Relaxed crystal structures

CaAg4O3 (P63/mmc), relaxed in r2SCAN:
{"group": "P6_3/mmc", "cell": {"a": 3.309, "c": 24.112}, "sites": [["Ag", "4e", 0, 0, 0.1926], ["Ag", "4f", "1/3", "2/3", 0.6107], ["Ca", "2a", 0, 0, 0], ["O", "2c", "1/3", "2/3", 0.25], ["O", "4f", "1/3", "2/3", 0.0544]]}

CaAg4O3 (R-3m), relaxed in r2SCAN:
{"group": "R-3m", "cell": {"a": 3.35, "c": 35.327}, "sites": [["Ca", "3a", 0, 0, 0], ["O", "3b", 0, 0, 0.5], ["O", "6c", 0, 0, 0.3701], ["Ag", "6c", 0, 0, 0.2588], ["Ag", "6c", 0, 0, 0.1299]]}

CaAg4O3 (P-3m1), relaxed in r2SCAN:
{"group": "P-3m1", "cell": {"a": 3.312, "c": 120.452}, "sites": [["O", "1a", 0, 0, 0], ["Ca", "2d", "1/3", "2/3", 0.0116], ["O", "2d", "2/3", "1/3", 0.0233], ["Ca", "2c", 0, 0, 0.0349], ["O", "2d", "1/3", "2/3", 0.0466], ["Ca", "2d", "2/3", "1/3", 0.0582], ["O", "2c", 0, 0, 0.0699], ["Ca", "2d", "1/3", "2/3", 0.0815], ["O", "2d", "2/3", "1/3", 0.0931], ["Ca", "2c", 0, 0, 0.1048], ["O", "2d", "1/3", "2/3", 0.1156], ["Ag", "2d", "2/3", "1/3", 0.1271], ["O", "1b", 0, 0, 0.5], ["O", "2c", 0, 0, 0.4617], ["O", "2c", 0, 0, 0.4233], ["O", "2c", 0, 0, 0.385], ["O", "2c", 0, 0, 0.3466], ["O", "2c", 0, 0, 0.3082], ["O", "2c", 0, 0, 0.2699], ["O", "2c", 0, 0, 0.2316], ["O", "2c", 0, 0, 0.1931], ["O", "2c", 0, 0, 0.155], ["Ag", "2d", "1/3", "2/3", 0.489], ["Ag", "2d", "1/3", "2/3", 0.4507], ["Ag", "2d", "1/3", "2/3", 0.4123], ["Ag", "2d", "1/3", "2/3", 0.374], ["Ag", "2d", "1/3", "2/3", 0.3356], ["Ag", "2d", "1/3", "2/3", 0.2973], ["Ag", "2d", "1/3", "2/3", 0.2589], ["Ag", "2d", "1/3", "2/3", 0.2205], ["Ag", "2d", "1/3", "2/3", 0.1822], ["Ag", "2d", "1/3", "2/3", 0.1439], ["Ag", "2d", "2/3", "1/3", 0.4726], ["Ag", "2d", "2/3", "1/3", 0.4343], ["Ag", "2d", "2/3", "1/3", 0.3959], ["Ag", "2d", "2/3", "1/3", 0.3576], ["Ag", "2d", "2/3", "1/3", 0.3192], ["Ag", "2d", "2/3", "1/3", 0.2809], ["Ag", "2d", "2/3", "1/3", 0.2425], ["Ag", "2d", "2/3", "1/3", 0.2041], ["Ag", "2d", "2/3", "1/3", 0.1658]]}

CaAg4O3 (P1), relaxed in r2SCAN:
{"group": "P1", "cell": {"a": 3.436, "b": 5.75, "c": 64.432, "alpha": 88.1, "beta": 90.41, "gamma": 89.89}, "sites": [["O", "1a", 0, 0.6667, 0], ["O", "1a", 0.4983, 0.1666, 0.0011], ["Ca", "1a", 0.0025, -0.0061, 0.0209], ["Ca", "1a", 0.5017, 0.4967, 0.0207], ["O", "1a", 0.0048, 0.3217, 0.042], ["O", "1a", 0.505, 0.8206, 0.0421], ["Ca", "1a", 0.0079, 0.6463, 0.064], ["Ca", "1a", 0.5079, 0.1469, 0.0639], ["O", "1a", 0.0108, -0.0266, 0.0851], ["O", "1a", 0.5108, 0.4731, 0.0851], ["Ca", "1a", 0.0138, 0.2984, 0.1071], ["Ca", "1a", 0.5137, 0.7985, 0.1071], ["O", "1a", 0.0167, 0.6254, 0.1281], ["O", "1a", 0.5166, 0.1252, 0.1282], ["Ca", "1a", 0.0191, -0.0499, 0.1502], ["Ca", "1a", 0.5201, 0.4502, 0.1502], ["O", "1a", 0.0214, 0.2774, 0.1711], ["O", "1a", 0.5236, 0.7777, 0.1711], ["Ca", "1a", 0.0335, 0.6009, 0.1938], ["Ca", "1a", 0.5186, 0.1004, 0.1936], ["O", "1a", 0.0148, -0.0732, 0.2118], ["O", "1a", 0.5455, 0.437, 0.2116], ["Ag", "1a", 0.0091, -0.0001, 0.2416], ["Ag", "1a", 0.4321, 0.3842, 0.2415], ["Ag", "1a", 0.4428, -0.0429, 0.2861], ["Ag", "1a", -0.0633, 0.4615, 0.2858], ["Ag", "1a", -0.0508, -0.0459, 0.3251], ["Ag", "1a", 0.4473, 0.4542, 0.3251], ["Ag", "1a", 0.4543, -0.0506, 0.3643], ["Ag", "1a", -0.0474, 0.4492, 0.3643], ["Ag", "1a", -0.0409, -0.0549, 0.4035], ["Ag", "1a", 0.4582, 0.4451, 0.4035], ["Ag", "1a", 0.465, -0.0576, 0.4427], ["Ag", "1a", -0.0357, 0.4423, 0.4427], ["Ag", "1a", -0.0298, -0.0594, 0.4819], ["Ag", "1a", 0.4698, 0.4405, 0.4819], ["Ag", "1a", 0.4757, -0.061, 0.5211], ["Ag", "1a", -0.0246, 0.4391, 0.5211], ["Ag", "1a", -0.0185, -0.0627, 0.5603], ["Ag", "1a", 0.4812, 0.4372, 0.5603], ["Ag", "1a", 0.4866, -0.0655, 0.5995], ["Ag", "1a", -0.0137, 0.4345, 0.5995], ["Ag", "1a", -0.0075, -0.0694, 0.6387], ["Ag", "1a", 0.4921, 0.4305, 0.6387], ["Ag", "1a", 0.4976, -0.0747, 0.6779], ["Ag", "1a", -0.003, 0.4253, 0.6779], ["Ag", "1a", 0.0033, -0.0809, 0.7171], ["Ag", "1a", 0.5024, 0.419, 0.7171], ["Ag", "1a", 0.5089, -0.0879, 0.7563], ["Ag", "1a", 0.0074, 0.4123, 0.7563], ["Ag", "1a", 0.0143, -0.0943, 0.7955], ["Ag", "1a", 0.5117, 0.4053, 0.7956], ["Ag", "1a", 0.5228, -0.0999, 0.8347], ["Ag", "1a", 0.0168, 0.4008, 0.8347], ["Ag", "1a", 0.0292, -0.0975, 0.8737], ["Ag", "1a", 0.5134, 0.3997, 0.8739], ["Ag", "1a", 0.5716, -0.0861, 0.9127], ["Ag", "1a", 0.0244, 0.4187, 0.9127], ["Ag", "1a", 0.0233, 0.0432, 0.9482], ["Ag", "1a", 0.4758, 0.4794, 0.9501], ["Ag", "1a", -0.0114, 0.3315, 0.9806], ["Ag", "1a", 0.5067, 0.8443, 0.9796], ["O", "1a", 0.1702, 0.2089, 0.2676], ["O", "1a", 0.7076, 0.7067, 0.3056], ["O", "1a", 0.1894, 0.2017, 0.3448], ["O", "1a", 0.7187, 0.697, 0.384], ["O", "1a", 0.1975, 0.1935, 0.4231], ["O", "1a", 0.7327, 0.6914, 0.4623], ["O", "1a", 0.2071, 0.1897, 0.5015], ["O", "1a", 0.7438, 0.6882, 0.5407], ["O", "1a", 0.2197, 0.1859, 0.5799], ["O", "1a", 0.7521, 0.6826, 0.6191], ["O", "1a", 0.2336, 0.178, 0.6583], ["O", "1a", 0.7601, 0.6722, 0.6976], ["O", "1a", 0.2463, 0.1656, 0.7368], ["O", "1a", 0.77, 0.6586, 0.776], ["O", "1a", 0.2548, 0.1525, 0.8152], ["O", "1a", 0.7879, 0.6492, 0.8546], ["O", "1a", 0.2444, 0.154, 0.8938], ["O", "1a", 0.9193, 0.6971, 0.9328]]}

CaAg4O3 (P-1), relaxed in r2SCAN:
{"group": "P-1", "cell": {"a": 4.771, "b": 4.768, "c": 58.321, "alpha": 87.38, "beta": 84.26, "gamma": 91.58}, "sites": [["Ag", "1a", 0, 0, 0], ["Ag", "1e", 0.5, 0.5, 0], ["Ag", "2i", 0.4754, -0.0159, 0.0408], ["Ag", "2i", -0.0246, 0.4842, 0.0408], ["Ag", "2i", -0.0505, -0.0302, 0.0815], ["Ag", "2i", 0.4493, 0.4697, 0.0815], ["Ag", "2i", 0.4251, -0.0435, 0.1223], ["Ag", "2i", -0.0751, 0.4567, 0.1223], ["Ag", "2i", -0.103, -0.0525, 0.1631], ["Ag", "2i", 0.3966, 0.4472, 0.1631], ["Ag", "2i", 0.3723, -0.0592, 0.2038], ["Ag", "2i", -0.1286, 0.4417, 0.2038], ["Ag", "2i", -0.1545, -0.0631, 0.2446], ["Ag", "2i", 0.3449, 0.4362, 0.2446], ["Ag", "2i", 0.3339, -0.0585, 0.2849], ["Ag", "2i", -0.1718, 0.4472, 0.2849], ["Ag", "2i", -0.1683, -0.031, 0.3241], ["Ag", "2i", 0.319, 0.4593, 0.3287], ["Ag", "2i", 0.3906, -0.0576, 0.3593], ["Ag", "2i", -0.2184, 0.5493, 0.3593], ["Ag", "2i", 0.3732, 0.5577, 0.398], ["O", "2i", 0.233, 0.2295, 0.021], ["O", "2i", 0.7176, 0.7389, 0.0606], ["O", "2i", 0.1811, 0.2006, 0.1025], ["O", "2i", 0.6684, 0.713, 0.1421], ["O", "2i", 0.1249, 0.1818, 0.1841], ["O", "2i", 0.6183, 0.7005, 0.2237], ["O", "2i", 0.0716, 0.1727, 0.2658], ["O", "2i", 0.5887, 0.715, 0.3051], ["O", "2i", 0.028, 0.1804, 0.3485], ["O", "2i", 0.3827, 0.0664, 0.3966], ["O", "2i", -0.117, 0.5662, 0.3966], ["Ca", "2i", -0.1177, 0.065, 0.3955], ["Ca", "2i", 0.3279, 0.0362, 0.4376], ["Ca", "2i", -0.1735, 0.5377, 0.4375], ["O", "2i", -0.1706, 0.0386, 0.4365], ["O", "2i", 0.3241, 0.5352, 0.4395], ["Ca", "2i", -0.224, 0.0127, 0.4791], ["Ca", "2i", 0.2753, 0.5119, 0.4795], ["O", "2i", 0.2757, 0.012, 0.4794], ["O", "2i", -0.2242, 0.5128, 0.479]]}

CaAg4O3 (P-1), relaxed in r2SCAN:
{"group": "P-1", "cell": {"a": 8.569, "b": 3.513, "c": 9.123, "alpha": 88.73, "beta": 103.04, "gamma": 90.7}, "sites": [["Ca", "2i", -0.1618, 0.2427, -0.0842], ["O", "2i", -0.0009, 0.7509, -0.1538], ["O", "2i", -0.331, 0.7375, -0.1053], ["O", "2i", 0.3009, 0.289, -0.4147], ["Ag", "2i", 0.1698, 0.5363, -0.2704], ["Ag", "2i", -0.1453, 0.7771, -0.3775], ["Ag", "2i", -0.5246, -0.0209, -0.2594], ["Ag", "1e", 0.5, 0.5, 0], ["Ag", "1h", 0.5, 0.5, 0.5]]}

CaAg4O3 (P-1), relaxed in r2SCAN:
{"group": "P-1", "cell": {"a": 4.73, "b": 4.726, "c": 59.645, "alpha": 90.72, "beta": 84.96, "gamma": 91.03}, "sites": [["Ag", "1a", 0, 0, 0], ["Ag", "1e", 0.5, 0.5, 0], ["Ag", "2i", 0.4907, -0.0333, 0.0403], ["Ag", "2i", -0.0093, 0.4668, 0.0403], ["Ag", "2i", -0.0184, -0.0665, 0.0806], ["Ag", "2i", 0.4814, 0.4334, 0.0806], ["Ag", "2i", 0.4744, -0.0977, 0.1209], ["Ag", "2i", -0.0256, 0.4024, 0.1209], ["Ag", "2i", -0.0344, -0.1265, 0.1613], ["Ag", "2i", 0.4647, 0.3734, 0.1611], ["Ag", "2i", 0.4677, -0.1435, 0.2013], ["Ag", "2i", -0.0321, 0.3568, 0.2017], ["Ag", "2i", -0.0495, -0.1384, 0.2421], ["Ag", "2i", 0.4488, 0.3615, 0.2419], ["Ag", "2i", 0.4591, -0.112, 0.2817], ["Ag", "2i", -0.0446, 0.3933, 0.2823], ["Ag", "2i", -0.065, -0.0556, 0.3231], ["Ag", "2i", 0.442, 0.4538, 0.3242], ["Ag", "2i", 0.4551, -0.0807, 0.3564], ["Ag", "2i", -0.1422, 0.5228, 0.359], ["Ca", "2i", 0.3605, 0.4819, 0.3994], ["O", "2i", 0.2634, 0.2168, 0.0203], ["O", "2i", 0.7179, 0.7169, 0.0603], ["O", "2i", 0.2449, 0.1504, 0.1009], ["O", "2i", 0.7038, 0.655, 0.1409], ["O", "2i", 0.2262, 0.0937, 0.1816], ["O", "2i", 0.7084, 0.6228, 0.2215], ["O", "2i", 0.1905, 0.1031, 0.2628], ["O", "2i", 0.7199, 0.6812, 0.302], ["O", "2i", 0.1499, 0.2116, 0.3433], ["O", "2i", 0.3744, -0.0216, 0.3933], ["O", "2i", -0.1381, 0.4864, 0.3982], ["Ca", "2i", -0.1346, -0.0135, 0.399], ["Ag", "2i", 0.3173, -0.0088, 0.4395], ["Ca", "2i", -0.1838, 0.4923, 0.4396], ["O", "2i", -0.1799, -0.0081, 0.4374], ["O", "2i", 0.3181, 0.4903, 0.4379], ["Ca", "2i", -0.227, -0.0027, 0.4792], ["Ca", "2i", 0.2726, 0.497, 0.4794], ["O", "2i", 0.2703, -0.0028, 0.4817], ["O", "2i", -0.2267, 0.4973, 0.4787]]}

CaAg4O3 (P-1), relaxed in r2SCAN:
{"group": "P-1", "cell": {"a": 4.734, "b": 4.763, "c": 60.348, "alpha": 89.04, "beta": 93.67, "gamma": 89}, "sites": [["Ag", "1a", 0, 0, 0], ["Ag", "1e", 0.5, 0.5, 0], ["Ag", "2i", 0.5549, 0.0306, 0.0395], ["Ag", "2i", 0.0544, 0.5309, 0.0394], ["Ag", "2i", 0.114, 0.0576, 0.0784], ["Ag", "2i", 0.6143, 0.5576, 0.0796], ["Ag", "2i", 0.6076, 0.0188, 0.1186], ["Ag", "2i", 0.1083, 0.5186, 0.1185], ["Ag", "2i", 0.1074, -0.0246, 0.1579], ["Ag", "2i", 0.607, 0.4751, 0.158], ["Ag", "2i", 0.6024, -0.0726, 0.1974], ["Ag", "2i", 0.1024, 0.4275, 0.1974], ["Ag", "2i", 0.0994, -0.1222, 0.2368], ["Ag", "2i", 0.5996, 0.3781, 0.2368], ["Ag", "2i", 0.6028, -0.1666, 0.2762], ["Ag", "2i", 0.1006, 0.3336, 0.2762], ["Ag", "2i", 0.1096, -0.2098, 0.3158], ["Ag", "2i", 0.5935, 0.2962, 0.3154], ["Ag", "2i", 0.688, -0.2037, 0.353], ["Ag", "2i", 0.0712, 0.2725, 0.3529], ["Ag", "2i", 0.4046, 0.5262, 0.3835], ["O", "2i", 0.2585, 0.255, 0.0195], ["O", "2i", 0.8498, 0.8046, 0.0595], ["O", "2i", 0.3732, 0.3041, 0.0986], ["O", "2i", 0.8414, 0.7315, 0.1384], ["O", "2i", 0.3731, 0.2185, 0.1776], ["O", "2i", 0.8319, 0.6363, 0.2172], ["O", "2i", 0.3673, 0.1198, 0.2564], ["O", "2i", 0.8376, 0.5489, 0.2962], ["O", "2i", 0.3678, 0.0403, 0.3356], ["O", "2i", 0.8987, 0.5279, 0.3768], ["Ca", "2i", 0.9326, 0.5186, 0.4178], ["Ca", "2i", 0.4353, 0.0179, 0.4211], ["O", "2i", 0.4348, 0.518, 0.4206], ["O", "2i", 0.9356, 0.0178, 0.4215], ["O", "2i", 0.9671, 0.5091, 0.4599], ["O", "2i", 0.467, 0.0091, 0.4598], ["Ca", "2i", 0.4674, 0.509, 0.4602], ["Ca", "2i", 0.9671, 0.0091, 0.4599], ["Ca", "1g", 0, 0.5, 0.5], ["Ca", "1f", 0.5, 0, 0.5], ["O", "1b", 0, 0, 0.5], ["O", "1h", 0.5, 0.5, 0.5]]}

CaAg4O3 (P-1), relaxed in r2SCAN:
{"group": "P-1", "cell": {"a": 4.731, "b": 4.702, "c": 58.288, "alpha": 90.26, "beta": 85.29, "gamma": 90.7}, "sites": [["Ag", "2i", 0.2035, 0.0642, 0.0149], ["Ag", "2i", -0.2334, 0.4364, 0.0149], ["Ag", "2i", -0.3026, -0.0013, 0.0522], ["Ag", "2i", 0.2029, 0.5063, 0.052], ["Ag", "2i", 0.1756, 0.0215, 0.0938], ["Ag", "2i", -0.3234, 0.5212, 0.0932], ["Ag", "2i", -0.3166, 0.0077, 0.1349], ["Ag", "2i", 0.1847, 0.5077, 0.1349], ["Ag", "2i", 0.1872, -0.01, 0.1764], ["Ag", "2i", -0.3125, 0.4902, 0.1763], ["Ag", "2i", -0.3069, -0.0305, 0.2178], ["Ag", "2i", 0.1925, 0.47, 0.2176], ["Ag", "2i", 0.2115, -0.0357, 0.2588], ["Ag", "2i", -0.2874, 0.4648, 0.2593], ["Ag", "2i", -0.3015, -0.0126, 0.3009], ["Ag", "2i", 0.2017, 0.4963, 0.3011], ["Ag", "2i", 0.2328, -0.0347, 0.3375], ["Ag", "2i", -0.4, 0.5198, 0.3374], ["Ag", "2i", 0.1283, 0.4948, 0.3751], ["Ag", "2i", -0.3739, -0.0052, 0.3751], ["O", "2i", 0.4713, 0.7531, 0.0307], ["O", "2i", -0.0684, 0.2526, 0.0729], ["O", "2i", 0.4242, 0.7871, 0.114], ["O", "2i", -0.0552, 0.227, 0.1557], ["O", "2i", 0.4306, 0.7528, 0.1969], ["O", "2i", -0.0448, 0.1891, 0.2385], ["O", "2i", 0.4676, 0.7436, 0.2794], ["O", "2i", -0.0678, 0.2399, 0.3206], ["O", "2i", 0.1204, -0.004, 0.3749], ["O", "2i", -0.3657, 0.4937, 0.3749], ["O", "2i", -0.416, -0.0031, 0.4176], ["O", "2i", 0.0838, 0.4963, 0.4176], ["O", "2i", 0.0424, -0.0018, 0.4583], ["O", "2i", -0.4576, 0.4984, 0.4583], ["Ca", "2i", 0.0854, -0.0037, 0.4163], ["Ca", "2i", -0.4149, 0.4967, 0.4163], ["Ca", "2i", -0.4576, -0.0016, 0.4584], ["Ca", "2i", 0.0423, 0.4982, 0.4584], ["Ca", "1b", 0, 0, 0.5], ["Ca", "1h", 0.5, 0.5, 0.5], ["O", "1f", 0.5, 0, 0.5], ["O", "1g", 0, 0.5, 0.5]]}

CaAg4O3 (P-1), relaxed in r2SCAN:
{"group": "P-1", "cell": {"a": 3.477, "b": 4.914, "c": 73.885, "alpha": 91.8, "beta": 90.03, "gamma": 89.61}, "sites": [["Ag", "1a", 0, 0, 0], ["Ag", "1e", 0.5, 0.5, 0], ["Ag", "2i", 0.5077, 0.0039, 0.0392], ["Ag", "2i", 0.0076, 0.5039, 0.0392], ["Ag", "2i", 0.0193, 0.0055, 0.0783], ["Ag", "2i", 0.5192, 0.5055, 0.0784], ["Ag", "2i", 0.5229, 0.0024, 0.1175], ["Ag", "2i", 0.0226, 0.5024, 0.1175], ["Ag", "2i", 0.0321, -0.0046, 0.1567], ["Ag", "2i", 0.532, 0.4955, 0.1567], ["Ag", "2i", 0.536, -0.0141, 0.1958], ["Ag", "2i", 0.036, 0.4859, 0.1958], ["Ag", "2i", 0.0388, -0.0228, 0.2349], ["Ag", "2i", 0.5387, 0.4774, 0.235], ["Ag", "2i", 0.5327, -0.0363, 0.2741], ["Ag", "2i", 0.032, 0.4638, 0.274], ["Ag", "2i", 0.0346, -0.0512, 0.313], ["Ag", "2i", 0.5328, 0.4474, 0.3132], ["Ag", "2i", 0.5515, -0.098, 0.3504], ["Ag", "2i", 0.037, 0.4483, 0.352], ["Ag", "2i", 0.7371, 0.1939, 0.3804], ["O", "2i", 0.2671, 0.2502, 0.0195], ["O", "2i", 0.7483, 0.7569, 0.0588], ["O", "2i", 0.2899, 0.2529, 0.0979], ["O", "2i", 0.7551, 0.7508, 0.1372], ["O", "2i", 0.3086, 0.2397, 0.1762], ["O", "2i", 0.7629, 0.732, 0.2154], ["O", "2i", 0.3136, 0.2215, 0.2545], ["O", "2i", 0.7516, 0.7053, 0.2937], ["O", "2i", 0.3124, 0.189, 0.3327], ["O", "2i", 0.7643, 0.6856, 0.3734], ["Ca", "2i", 0.2519, 0.7009, 0.3968], ["O", "2i", 0.2465, 0.2007, 0.4005], ["Ca", "2i", 0.7494, 0.2118, 0.4213], ["O", "2i", 0.7507, 0.7107, 0.4198], ["Ca", "2i", 0.2498, 0.7222, 0.443], ["O", "2i", 0.2495, 0.2227, 0.4439], ["Ca", "2i", 0.7498, 0.2335, 0.4662], ["O", "2i", 0.7499, 0.7332, 0.4657], ["Ca", "2i", 0.2499, 0.7444, 0.4885], ["O", "2i", 0.2499, 0.2446, 0.4889]]}

CaAg4O3 (Ima2), relaxed in r2SCAN:
{"group": "Ima2", "cell": {"a": 18.553, "b": 8.593, "c": 6.151}, "sites": [["Ag", "4a", 0, 0, 0], ["Ag", "4b", 0.25, 0.029, 0.3127], ["Ag", "8c", 0.0093, 0.7015, 0.1512], ["Ag", "8c", 0.0936, 0.0128, 0.3689], ["Ag", "8c", 0.1734, 0.7308, 0.575], ["Ca", "8c", 0.1661, 0.1351, 0.8291], ["O", "4b", 0.25, 0.1999, 0.5556], ["O", "4b", 0.25, 0.5549, 0.4813], ["O", "8c", 0.0891, 0.1808, 0.116], ["O", "8c", 0.1067, 0.5843, 0.1868]]}
